Relaxed surfaces of Eu2RuH6 (Fm-3m)

Miller indices refer to the conventional cell with roughly a = 7.5 Å. A slab's termination, or an adsorbate's site, needn't be the most stable one. Unless it was free, the lattice is the bulk crystal's, which may come from another functional.

A (111) slab with N added as an adsorbate (Eu4H12NRu2, net moment 27 μB), relaxed in RPBE with the first 9 atoms held:
19
Lattice="5.362 0 0 -2.681 4.6436 0 0 0 22.027" pbc="T T F"
H 0 1.414 6.58
Eu 2.681 1.548 6.591
H -1.456 3.936 6.58
H 1.456 3.936 6.58
Ru 0 0 7.586
H 1.24 0.716 8.578
H 4.122 0.716 8.578
H 2.681 3.212 8.578
Eu 0 3.096 8.667
H 1.228 2.334 10.813
H -0.046 4.54 10.814
H -1.257 2.369 10.851
Eu 0.012 0.006 11.04
Ru -0.006 3.092 11.814
Eu 2.806 1.619 12.854
H 0.067 1.751 12.873
H -1.131 3.824 12.874
N 1.545 3.988 12.977
H 1.399 3.903 13.996
